Relaxed structures: amorphous SiO2/HfO2 with an oxide layer of 50% Ba and 50% U

Each slab has the added oxide between SiO2 below and HfO2 above. Learned potentials melted, quenched and relaxed it. DFT then relaxed only its middle, for up to 12 steps.

A slab (Ba4Hf24O112Si24U4), relaxed in r2SCAN:
168
Lattice="10.5 0 0 0 10.5 0 0 0 30" pbc="T T F"
O 1.002 2.716 5.294
O 2.278 7.878 5.316
O 2.104 0.169 5.357
O 9.487 4.816 5.411
O 1.642 5.239 5.423
O 3.65 2.209 5.559
O 10.461 9.365 5.619
Si 0.465 4.179 5.836
Si 2.14 1.703 5.909
Si 1.547 9.244 5.898
O 4.192 6.049 6.001
Si 2.596 6.413 6.021
O 9.032 7.354 6.002
O 7.857 9.764 5.965
O 6.905 5.936 6.059
O 5.622 3.816 6.158
O 6.033 1.217 6.331
Si 8.516 5.862 6.272
Si 9.152 8.893 6.43
Si 4.952 2.414 6.507
Si 5.515 5.344 6.674
Si 6.982 0.121 7.033
O 0.287 3.91 7.426
O 2.01 1.713 7.545
O 1.738 9.137 7.501
O 2.138 6.531 7.576
O 8.753 5.523 7.836
O 6.092 9.52 7.863
O 8.085 0.843 8.017
O 4.447 2.524 8.057
O 9.304 9.105 8.066
O 5.449 5.414 8.31
O 3.814 0.083 8.425
Si 2.284 7.912 8.398
Si 9.769 4.477 8.527
Si 3.244 1.565 8.587
O 3.886 8.082 8.647
Si 4.805 9.402 8.834
O 8.635 3.258 8.929
Si 9.101 10.482 8.923
O 10.37 0.871 9.525
O 10.35 5.141 9.82
Si 5.879 5.624 9.869
O 1.606 8.062 9.885
O 6.609 6.994 10.046
O 2.783 2.021 10.06
O 5.575 9.623 10.213
Si 7.748 3.071 10.267
O 6.922 4.447 10.489
Ba 9.008 7.126 10.522
O 8.578 10.238 10.492
O 6.647 1.894 10.684
O 4.438 5.425 10.666
Si 9.603 0.973 10.999
O 8.949 2.437 11.298
Si 2.224 8.106 11.412
Si 3.008 2.445 11.596
O 3.662 8.779 11.556
Si 5.203 9.213 11.699
Si 3.452 5.41 11.931
O 2.277 6.567 11.884
O 4.539 2.474 12.018
O 2.574 3.979 11.999
Si 5.917 1.649 12.146
O 1.322 9.114 12.318
O 10.309 0.629 12.408
O 6.012 8.014 12.422
O 5.426 0.097 12.509
O 2.258 1.302 12.492
Si 1.262 0.1 13.008
O 9.143 7.312 13.185
O 4.233 5.662 13.324
O 6.643 2.059 13.493
O 10.177 4.812 13.654
Ba 8.999 2.396 14.098
U 5.685 7.148 14.263
O 6.99 5.591 14.455
O 1.372 0.069 14.6
O 4.247 8.467 14.572
U 9.566 6.305 14.689
O 7.127 8.934 14.836
Ba 2.271 4.205 14.963
Ba 5.327 0.545 15.432
O 1.936 6.901 15.474
O 9.23 0.15 15.766
O 0.363 2.555 15.83
O 9.45 8.021 15.841
Si 8.387 9.279 15.849
O 4.878 6.353 15.923
O 4.758 3.237 16.009
O 10.312 5.281 16.185
Hf 6.347 4.529 16.303
Hf 0.939 0.712 16.543
U 3.03 7.937 16.538
O 8.079 3.541 16.569
O 7.575 6.254 16.83
O 2.745 1.507 16.93
O 4.18 9.208 17.118
O 7.572 9.166 17.283
Hf 10.051 3.622 17.358
O 1.476 9.32 17.391
O 1.736 3.998 17.777
Hf 3.87 2.961 17.885
O 5.336 4.564 18.014
O 10.483 1.702 18.282
O 2.174 6.838 18.332
U 7.591 7.389 18.396
O 5.487 7.385 18.529
O 5.358 1.811 18.592
O 10.036 5.05 18.905
O 9.736 8.444 19.012
Hf 1.322 8.413 19.391
Hf 1.601 5.108 19.517
O 7.297 5.474 19.482
O 3.45 4.271 19.675
O 7.156 8.666 19.815
O 3.139 9.086 19.785
O 8.418 2.949 20.031
Hf 5.308 5.121 19.952
Hf 6.664 1.664 20.135
Hf 4.984 8.682 20.134
O 8.369 0.433 20.208
Hf 10.018 1.661 20.219
Hf 8.94 5 20.615
O 1.035 6.813 20.647
O 0.317 10.223 20.734
O 5.896 3.422 20.826
O 0.432 3.526 20.767
Hf 8.98 8.996 20.757
O 5.699 10.488 20.81
O 5.239 6.876 20.948
O 8.835 6.943 20.869
O 2.077 1.663 22.449
O 7.324 1.659 22.437
O 7.327 5.166 22.439
O 2.077 8.656 22.448
O 7.325 8.658 22.443
O 2.08 5.161 22.455
O 4.797 1.652 22.637
O 10.052 1.662 22.638
O 4.802 5.155 22.646
O 10.053 5.158 22.643
O 4.8 8.652 22.643
O 10.052 8.66 22.637
Hf 0.67 3.41 22.937
Hf 5.913 3.404 22.921
Hf 0.671 6.909 22.934
Hf 5.919 6.905 22.931
Hf 0.668 10.409 22.928
Hf 5.914 10.405 22.926
Hf 3.333 1.651 24.033
Hf 8.58 1.659 24.022
Hf 3.336 5.152 24.039
Hf 8.58 5.158 24.025
Hf 3.333 8.651 24.034
Hf 8.583 8.659 24.025
O 2.041 3.404 24.412
O 7.288 3.411 24.388
O 2.04 6.911 24.41
O 7.29 6.91 24.404
O 2.041 10.408 24.4
O 7.289 10.415 24.395
O 4.484 3.398 24.456
O 9.728 3.408 24.458
O 4.484 6.901 24.461
O 9.73 6.911 24.452
O 4.484 10.401 24.459
O 9.73 10.409 24.451

A slab (Ba4Hf24O112Si24U4), relaxed in r2SCAN:
168
Lattice="10.5 0 0 0 10.5 0 0 0 30" pbc="T T F"
O 3.56 4.599 5.142
O 1.228 3.155 5.345
O 6.222 5.467 5.396
O 5.62 2.829 5.468
O 1.014 5.761 5.495
O 0.452 0.403 5.739
Si 5.069 4.354 5.788
Si 2.032 4.522 5.794
O 8.871 6.285 5.81
O 6.392 0.08 5.853
O 6.923 8.059 5.917
O 0.21 8.219 6
Si 7.275 6.494 6.151
Si 0.953 1.858 6.306
Si 10.4 6.647 6.296
Si 6.131 1.59 6.42
Si 7.186 9.444 6.732
Si 10.399 9.663 6.672
O 8.786 9.761 6.842
O 2.431 1.623 6.915
O 7.603 1.926 6.979
O 10.278 2.245 7.36
O 4.848 4.446 7.395
O 2.263 4.556 7.406
O 5.017 1.381 7.573
O 8.531 4.134 7.735
O 7.056 6.276 7.742
Si 8.781 2.547 7.867
O 0.083 6.417 7.906
Si 3.51 1.493 8.107
O 0.661 9.747 8.118
O 6.623 9.384 8.267
Si 3.548 4.322 8.364
Si 7.683 5.137 8.673
O 3.064 0.186 8.917
O 3.448 2.837 9.012
Si 1.464 0.066 9.25
O 8.622 1.91 9.337
O 0.105 3.989 9.325
Si 10.353 5.613 9.323
O 3.583 5.366 9.595
O 8.782 5.845 9.649
O 0.974 1.534 9.732
O 6.707 4.339 9.679
Si 6.682 9.551 9.886
O 5.186 9.034 10.338
O 6.859 0.57 10.389
O 1.18 9.549 10.409
Si 0.343 2.834 10.462
O 0.73 6.09 10.612
O 7.957 8.736 10.63
Si 8.181 1.528 10.916
Si 4.025 5.362 11.158
Si 6.571 4.078 11.285
O 9.591 2.442 11.426
O 1.304 3.601 11.527
O 4.96 4.091 11.488
O 4.909 6.707 11.46
Si 4.489 8.31 11.608
O 7.171 2.632 11.745
O 2.88 8.438 11.85
Si 1.232 5.196 11.913
Si 1.466 9.306 11.935
Si 8.814 9.143 11.998
O 8.664 0.281 12.055
O 7.303 5.255 12.168
O 2.795 5.524 12.166
O 10.427 8.69 12.312
O 1.705 0.097 12.841
O 5.375 8.682 12.887
O 0.373 5.45 13.238
O 8.098 8.404 13.271
U 6.548 6.723 13.588
Ba 6.232 0.36 13.971
Ba 9.26 3.626 13.954
O 5.403 4.927 14.008
O 3.743 1.138 14.62
O 2.711 8.828 14.671
O 8.01 6.098 14.767
Ba 10.364 7.458 14.807
U 2.011 0.62 14.92
O 5.521 7.43 15.024
O 1.321 2.735 15.129
O 6.348 2.733 15.343
O 0.316 10.465 15.292
Si 5.452 4.087 15.375
O 2.512 6.317 15.407
Hf 1.975 4.44 15.968
O 4.02 3.839 16.136
U 3.507 7.982 16.186
O 7.577 0.358 16.318
O 5.996 5.168 16.489
O 8.293 3.966 16.592
O 0.212 5.177 16.568
O 4.973 9.507 16.729
O 2.557 10.036 16.846
O 7.308 7.593 17.122
Hf 7.345 2.18 17.187
U 7.845 5.674 17.543
O 4.223 6.914 17.595
Hf 6.92 9.511 17.686
O 2.424 4.654 17.936
Hf 4.539 4.837 18.085
Ba 0.293 0.114 18.182
O 1.702 7.29 18.213
Hf 3.959 0.17 18.297
O 5.93 1.032 18.348
O 2.633 1.74 18.308
O 9.015 1.993 18.293
O 6.171 3.454 18.328
O 9.491 6.954 18.251
Hf 0.582 5.616 18.554
O 6.099 5.886 18.935
O 8.45 9.422 18.944
O 8.827 4.639 19.098
O 5.613 9.163 19.21
O 3.005 9.553 19.484
O 4.123 3.857 19.848
O 0.724 3.967 19.77
Hf 5.695 2.422 20.03
Hf 2.329 2.752 19.974
Hf 9.41 2.857 20.039
Hf 5.688 7.473 20.102
Hf 2.074 7.991 20.075
Hf 9.316 8.008 20.059
O 0.423 9.144 20.213
O 4.056 1.349 20.491
O 0.518 1.605 20.481
O 0.452 6.584 20.497
O 3.861 6.83 20.541
O 7.563 1.921 20.573
O 7.586 7.022 20.619
O 2.251 2.711 22.195
O 5.754 2.714 22.192
O 9.245 2.717 22.196
O 2.267 7.96 22.188
O 5.76 7.963 22.188
O 9.253 7.965 22.195
O 2.256 0.185 22.384
O 5.76 0.188 22.383
O 9.258 0.187 22.386
O 2.259 5.433 22.387
O 5.759 5.435 22.39
O 9.259 5.439 22.398
Hf 0.507 1.301 22.677
Hf 4.008 1.302 22.672
Hf 7.507 1.306 22.675
Hf 0.512 6.548 22.677
Hf 4.011 6.551 22.674
Hf 7.508 6.554 22.68
Hf 2.257 3.964 23.78
Hf 5.756 3.965 23.78
Hf 9.255 3.966 23.785
Hf 2.261 9.213 23.773
Hf 5.76 9.216 23.772
Hf 9.259 9.217 23.778
O 4.006 2.671 24.147
O 0.516 7.919 24.144
O 4.015 7.922 24.146
O 0.501 2.669 24.151
O 7.5 2.672 24.153
O 0.511 5.111 24.21
O 4.005 5.114 24.206
O 7.506 5.116 24.21
O 7.505 7.924 24.152
O 0.509 10.36 24.203
O 4.008 10.364 24.198
O 7.511 10.366 24.2

A slab (Ba4Hf24O112Si24U4), relaxed in r2SCAN:
168
Lattice="10.5 0 0 0 10.5 0 0 0 30" pbc="T T F"
O 8.038 7.598 5.219
O 9.515 9.741 5.242
O 1.297 8.131 5.304
O 1.614 5.299 5.422
O 1.598 0.231 5.469
O 8.597 4.931 5.604
O 2.584 2.646 5.718
O 6.602 9.758 5.698
Si 8.099 9.102 5.849
Si 0.568 9.525 5.802
Si 1.216 6.733 6.145
O 4.185 0.449 6.18
O 0.085 3.268 6.216
Si 1.607 3.85 6.226
Si 8.619 6.443 6.183
Si 2.69 1.112 6.301
O 10.165 6.702 6.585
Si 9.147 3.828 6.68
O 7.977 2.748 6.846
Si 5.559 10.349 6.838
O 0.426 9.484 7.428
O 2.138 6.81 7.48
O 8.351 9.051 7.461
O 6.371 1.012 7.585
O 7.773 6.522 7.556
O 2.039 4.202 7.745
O 2.243 1.185 7.871
O 9.152 0.88 8.046
Si 7.746 1.691 8.041
O 5.19 9.317 8.069
O 9.245 4.48 8.188
Si 9.56 9.828 8.216
Si 2.451 5.575 8.493
Si 8.066 5.465 8.736
O 4.051 5.562 8.738
O 6.657 4.666 8.815
Si 2.44 1.037 9.433
O 7.472 1.964 9.642
Si 4.869 9.612 9.602
O 3.884 0.375 9.722
Si 5.293 5.025 9.689
O 1.631 5.934 9.823
O 9.426 9.351 9.751
O 1.235 0.07 9.917
O 8.612 6.039 10.151
O 6.292 10.037 10.23
O 2.321 2.365 10.346
O 4.261 8.324 10.315
O 4.93 3.75 10.615
Si 6.916 0.908 10.769
O 5.602 6.201 10.773
Si 1.672 6.813 11.182
O 1.784 8.421 11.158
Si 9.087 9.522 11.326
Si 1.348 9.937 11.412
Si 4.545 7.218 11.467
O 8.187 0.354 11.63
O 5.916 1.655 11.747
Si 9.073 6.53 11.656
O 0.232 6.493 11.841
O 8.563 8.09 11.835
O 3.133 6.451 11.854
Si 2.208 2.121 11.976
Si 5.103 3.031 12.076
O 2.294 0.473 12.211
O 10.422 9.893 12.161
O 3.601 2.702 12.632
O 0.944 2.791 12.644
O 5.195 7.939 12.725
O 8.524 5.662 12.853
Ba 8.815 3.156 13.001
O 5.978 3.718 13.225
Si 5.34 8.587 14.202
O 6.897 9.064 14.402
O 4.37 9.862 14.433
O 6.31 1.357 14.688
Ba 1.992 3.745 14.88
O 4.273 4.842 14.914
O 9.008 1.62 15.264
Ba 8.392 6.87 15.275
O 5.061 7.433 15.292
O 9.919 4.26 15.437
O 7.426 4.428 15.448
O 2.08 0.601 15.54
U 5.66 3.74 15.522
U 7.353 0.257 15.724
O 4.159 2.384 16.045
U 3.713 0.227 16.274
O 8.536 9.545 16.455
O 2.227 5.822 16.573
O 3.106 8.866 16.65
U 9.364 3.014 16.787
Hf 3.894 6.874 16.806
O 0.858 2.594 16.855
O 6.97 2.318 16.96
O 5.585 10.049 16.997
O 5.378 5.386 17.217
O 10.141 6.949 17.24
Ba 0.54 9.395 17.457
O 9.587 1.522 18.224
Hf 0.946 5.912 18.189
O 10.211 4.114 18.502
O 4.846 7.597 18.518
O 2.219 0.743 18.561
O 2.189 7.413 18.641
O 7.648 4.186 18.714
O 7.437 0.408 18.795
O 2.236 4.117 18.767
O 7.365 7.59 18.822
Hf 1.111 2.449 18.942
Hf 6.438 2.309 18.953
Hf 6.159 5.787 19.067
Hf 6.131 9.331 19.072
O 4.947 0.966 19.178
O 5.154 3.76 19.419
O 9.827 9.377 19.833
O 10.007 6.076 20.034
Hf 8.892 0.632 20.206
Hf 8.991 4.265 20.239
Hf 3.389 7.613 20.23
Hf 3.337 0.426 20.265
Hf 3.451 4.297 20.336
Hf 8.799 7.679 20.268
O 4.71 5.981 20.431
O 4.668 9.284 20.403
O 10.163 2.376 20.463
O 2.491 2.35 20.682
O 7.521 2.333 20.674
O 7.528 5.807 20.75
O 2.23 5.883 20.798
O 2.194 9.322 20.753
O 7.422 9.352 20.771
O 3.411 0.61 22.386
O 8.661 0.609 22.39
O 3.409 4.109 22.388
O 8.661 4.109 22.392
O 3.411 7.609 22.385
O 8.663 7.608 22.391
O 0.882 0.609 22.579
O 6.133 0.61 22.583
O 0.881 4.11 22.583
O 6.131 4.107 22.582
O 0.882 7.61 22.582
O 6.135 7.608 22.582
Hf 1.997 2.361 22.87
Hf 7.249 2.36 22.875
Hf 1.996 5.861 22.869
Hf 7.248 5.857 22.873
Hf 1.998 9.359 22.867
Hf 7.249 9.359 22.872
Hf 4.661 0.608 23.972
Hf 9.914 0.608 23.974
Hf 4.66 4.107 23.973
Hf 9.911 4.109 23.977
Hf 4.661 7.608 23.97
Hf 9.912 7.609 23.975
O 3.366 2.361 24.345
O 8.617 2.361 24.35
O 3.365 5.864 24.343
O 8.616 5.86 24.349
O 3.367 9.362 24.342
O 8.617 9.362 24.348
O 0.559 2.357 24.396
O 5.808 2.358 24.4
O 0.558 5.859 24.397
O 5.806 5.857 24.395
O 0.56 9.359 24.395
O 5.808 9.357 24.395

A slab (Ba4Hf24O112Si24U4), relaxed in r2SCAN:
168
Lattice="10.5 0 0 0 10.5 0 0 0 30" pbc="T T F"
O 3.55 8.438 5.097
O 6.117 7.909 5.159
O 8.722 7.001 5.33
O 0.806 8.001 5.292
O 2.307 5.9 5.539
Si 2.321 7.546 5.719
O 5.354 0.035 5.756
O 6.654 5.325 5.8
Si 4.986 8.916 5.784
Si 7.18 6.887 5.889
O 6.625 2.439 6.161
Si 10.06 7.42 6.196
O 7.717 10.283 6.625
Si 6.469 0.862 6.681
O 0.992 3.598 6.732
Si 6.401 3.985 6.742
Si 1.484 5.181 6.787
O 0.138 6.085 6.957
O 9.618 8.591 7.248
O 4.889 4.062 7.312
O 2.421 7.739 7.334
O 7.299 7.582 7.375
O 4.834 8.659 7.39
Si 8.091 9.01 7.612
O 7.447 4.266 7.941
O 2.571 5.163 8.013
Si 1.266 2.675 8.067
O 0.709 1.144 8.18
Si 3.432 8.661 8.184
O 2.777 10.134 8.177
O 6.251 1.048 8.306
O 2.889 2.609 8.258
Si 3.678 4.028 8.378
O 7.835 9.55 9.1
Si 1.446 10.484 9.114
O 0.654 3.512 9.374
Si 7.475 4.44 9.537
O 0.746 9.129 9.486
Si 6.693 0.126 9.584
O 3.641 8.04 9.692
O 4.069 4.521 9.853
O 6.591 5.797 9.966
Ba 1.188 6.765 10.06
O 5.476 9.724 10.098
O 8.939 4.465 10.172
O 6.404 3.482 10.336
O 1.952 0.826 10.428
Si 5.442 4.765 10.645
Si 10.202 3.497 10.721
O 7.135 1.091 10.768
Si 4.449 8.832 10.924
O 9.791 2.085 11.296
O 0.334 4.551 11.85
O 3.505 9.748 11.816
Si 2.243 0.311 11.937
O 5.232 7.808 11.939
O 8.419 9.701 11.936
O 5.106 5.258 12.104
O 2.881 6.819 12.187
Ba 7.994 6.96 12.377
O 0.162 7.379 12.403
U 8.245 0.915 12.535
O 1.09 9.925 12.591
Si 4.377 6.589 12.726
O 2.683 1.566 12.84
O 7.83 2.846 12.959
Si 0.313 4.584 13.526
U 1.525 8.029 13.578
O 0.844 3.121 13.954
O 3.498 3.77 13.972
O 9.239 4.707 14.011
Si 2.422 2.586 14.075
O 9.401 0.315 14.2
Si 7.88 3.832 14.273
O 6.635 4.798 14.326
O 1.098 5.726 14.347
O 4.576 6.513 14.308
O 8.006 8.417 14.263
O 6.703 0.784 14.414
O 2.872 8.858 14.549
O 0.108 8.604 14.935
Si 9.163 9.312 14.901
Hf 4.768 4.674 15.298
O 2.324 1.89 15.525
O 7.912 2.824 15.569
Si 6.62 1.729 15.736
O 5.238 2.617 15.802
Ba 6.063 8.989 15.877
O 8.797 9.627 16.419
Ba 10.249 1.591 16.462
O 2.394 7.235 16.462
O 3.118 4.344 16.597
O 3.911 0.22 16.814
U 1.355 5.676 16.85
O 6.792 0.907 17.117
O 5.8 4.982 17.051
Hf 3.552 2.15 17.152
O 10.309 6.898 17.172
Hf 2.934 9.101 17.334
O 0.378 4.094 17.513
O 0.866 9.662 17.702
O 4.589 8.117 17.897
Hf 9.57 8.664 18.134
O 1.925 2.032 18.448
O 7.457 8.88 18.483
O 4.823 2.886 18.663
O 7.656 2.751 18.914
U 6.191 4.341 18.935
O 1.946 5.723 18.931
O 9.396 0.082 19.035
O 7.369 6.105 18.993
Hf 7.247 0.366 19.112
O 2.766 9.811 19.148
Hf 1.02 0.491 19.496
Hf 5.972 7.775 19.46
Hf 1.019 3.886 19.609
O 4.834 5.698 19.639
O 9.773 7.636 19.816
O 5.544 9.992 19.861
O 0.002 2.18 20.168
O 9.808 4.615 20.295
Hf 8.644 2.788 20.744
Hf 3.07 6.303 20.679
Hf 8.637 6.33 20.67
Hf 3.731 9.633 20.844
O 4.53 7.81 20.858
O 7.516 1.124 20.976
O 7.273 4.367 21.03
O 2.088 0.586 21.14
O 2.122 4.487 21.13
O 7.204 7.677 21.113
O 2.107 7.958 21.133
O 3.304 2.665 22.806
O 8.553 2.662 22.804
O 3.305 6.154 22.804
O 8.553 6.159 22.804
O 3.307 9.655 22.8
O 8.559 9.657 22.803
O 0.774 2.658 22.995
O 6.024 2.659 22.998
O 0.775 6.157 22.995
O 6.026 6.157 23
O 0.779 9.658 23.002
O 6.03 9.656 22.992
Hf 1.891 0.909 23.285
Hf 7.142 0.909 23.28
Hf 1.894 4.408 23.287
Hf 7.143 4.408 23.286
Hf 1.894 7.906 23.282
Hf 7.146 7.907 23.286
Hf 4.556 2.658 24.391
Hf 9.805 2.658 24.389
Hf 4.556 6.156 24.392
Hf 9.807 6.157 24.389
Hf 4.559 9.655 24.384
Hf 9.806 9.657 24.391
O 0.45 0.909 24.814
O 3.26 0.91 24.756
O 5.701 0.905 24.805
O 8.507 0.911 24.757
O 0.454 4.405 24.812
O 3.261 4.415 24.765
O 5.705 4.404 24.816
O 8.511 4.415 24.762
O 0.456 7.905 24.812
O 3.263 7.908 24.754
O 5.706 7.909 24.812
O 8.513 7.91 24.761

A slab (Ba4Hf24O112Si24U4), relaxed in r2SCAN:
168
Lattice="10.5 0 0 0 10.5 0 0 0 30" pbc="T T F"
O 10.174 3.996 5.174
O 0.719 6.55 5.242
O 10.313 9.225 5.334
O 7.575 3.194 5.476
O 9.475 1.37 5.565
O 2.319 4.42 5.552
O 6.128 1.006 5.652
O 4.923 3.544 5.826
Si 0.816 5 5.806
Si 9.132 2.937 5.882
Si 0.765 8.012 5.945
O 2.261 8.677 6.005
O 4.152 6.164 6.094
Si 10.264 0.127 6.219
Si 6.217 2.586 6.153
O 5.412 8.695 6.228
Si 3.755 4.588 6.325
O 3.888 0.28 6.405
O 1.303 0.606 6.435
Si 5.433 10.312 6.546
Si 2.505 10.096 6.807
Si 4.936 7.294 6.971
O 0.504 5.069 7.404
O 6.242 6.45 7.418
O 9.269 3.171 7.486
O 0.287 7.834 7.49
O 9.679 10.195 7.681
O 6.409 2.52 7.778
O 8.171 8.088 7.839
O 3.454 4.271 7.889
O 6.099 10.469 8.029
Si 9.619 8.668 8.239
Si 9.75 4.507 8.271
O 4.032 7.667 8.275
O 8.523 5.543 8.398
Si 7.463 6.754 8.411
O 2.544 9.824 8.4
Si 6.594 1.3 8.839
Si 3.391 8.778 9.279
Si 2.853 4.207 9.417
O 1.785 2.994 9.536
O 7.942 0.877 9.645
O 9.829 8.286 9.744
O 10.052 4.182 9.816
O 5.437 1.631 9.876
O 6.899 6.925 9.924
O 2.122 5.56 10.01
O 2.242 8.141 10.185
O 4.459 9.46 10.305
O 10.274 1.642 10.52
O 4 3.761 10.522
Si 0.499 3.079 10.557
Si 8.958 0.84 10.952
Si 4.636 2.366 11.028
Si 1.895 6.834 11.017
Si 9.66 8.315 11.32
Si 7.035 6.691 11.545
O 3.684 1.153 11.608
O 9.482 9.912 11.572
O 0.428 7.257 11.722
Si 4.457 10.205 11.758
O 0.829 3.571 12.047
O 8.348 7.639 11.959
O 8.133 1.561 12.138
O 7.319 5.261 12.116
O 5.725 2.681 12.191
O 2.983 6.649 12.196
O 5.606 7.269 12.196
O 5.935 0.076 12.398
Si 6.681 1.5 12.84
O 3.863 9.132 12.843
Si 4.158 7.511 12.926
O 1.345 0.879 13.224
Ba 9.767 5.335 13.553
Ba 5.421 4.663 13.904
U 1.538 2.484 14.012
O 6.795 1.682 14.411
O 4.212 6.966 14.427
O 3.747 2.655 14.529
O 9.847 2.549 14.73
O 1.574 4.229 14.781
O 7.736 4.295 14.86
O 7.518 6.941 14.879
O 1.395 6.944 15.248
Ba 5.867 9.465 15.366
O 1.946 1.504 15.892
U 8.209 2.808 15.924
U 2.772 6.339 16.285
O 3.92 4.645 16.446
Hf 3.524 2.481 16.502
O 9.616 4.692 16.53
O 8.26 1.113 16.579
U 7.959 6.342 16.656
O 9.451 7.602 16.726
O 3.749 7.981 16.785
O 4.892 1.038 16.882
O 6.407 7.763 17.212
O 6.658 4.696 17.254
Ba 0.242 0.762 17.586
O 1.7 3.177 18.009
O 1.155 6.225 18.184
O 9.227 2.895 18.399
Hf 0.115 4.396 18.399
O 1.214 9.156 18.401
O 3.728 6.146 18.49
O 4.239 2.792 18.61
O 8.966 6.059 18.647
Hf 4.891 7.981 18.622
O 9.048 9.494 18.555
O 3.75 9.745 18.681
Hf 5.191 4.659 18.812
Hf 10.25 7.88 18.768
Hf 5.081 0.765 18.923
O 6.963 1.257 19.4
O 6.109 9.426 19.422
O 6.046 6.485 19.524
O 1.589 0.993 19.913
Hf 2.583 2.741 20.016
O 6.72 4.102 19.995
Hf 8.2 2.667 20.11
Hf 2.39 6.176 20.14
Hf 2.284 9.57 20.051
Hf 7.951 9.864 20.079
O 1.321 4.418 20.194
Hf 7.797 5.954 20.268
O 1.107 7.746 20.429
O 3.906 4.523 20.548
O 3.748 7.882 20.503
O 8.809 7.88 20.532
O 4.053 1.123 20.612
O 9.197 4.446 20.63
O 9.158 0.934 20.662
O 2.696 2.695 22.248
O 2.695 9.685 22.25
O 7.947 2.697 22.253
O 2.688 6.181 22.251
O 7.938 6.181 22.253
O 7.947 9.685 22.251
O 5.221 2.69 22.445
O 10.471 2.687 22.443
O 10.464 6.184 22.447
O 5.217 9.686 22.446
O 10.471 9.682 22.439
O 5.214 6.189 22.452
Hf 4.106 0.94 22.734
Hf 9.357 0.934 22.733
Hf 4.1 4.438 22.738
Hf 9.347 4.434 22.738
Hf 4.101 7.937 22.738
Hf 9.352 7.933 22.735
Hf 1.438 2.686 23.831
Hf 6.689 2.689 23.835
Hf 1.433 6.182 23.835
Hf 6.684 6.187 23.838
Hf 1.437 9.682 23.831
Hf 6.687 9.687 23.832
O 2.729 0.938 24.199
O 7.98 0.939 24.2
O 2.724 4.436 24.209
O 7.974 4.438 24.214
O 2.725 7.934 24.206
O 7.977 7.935 24.204
O 0.29 0.932 24.258
O 5.54 0.938 24.261
O 0.283 4.433 24.265
O 5.533 4.438 24.267
O 0.286 7.935 24.263
O 5.536 7.941 24.268
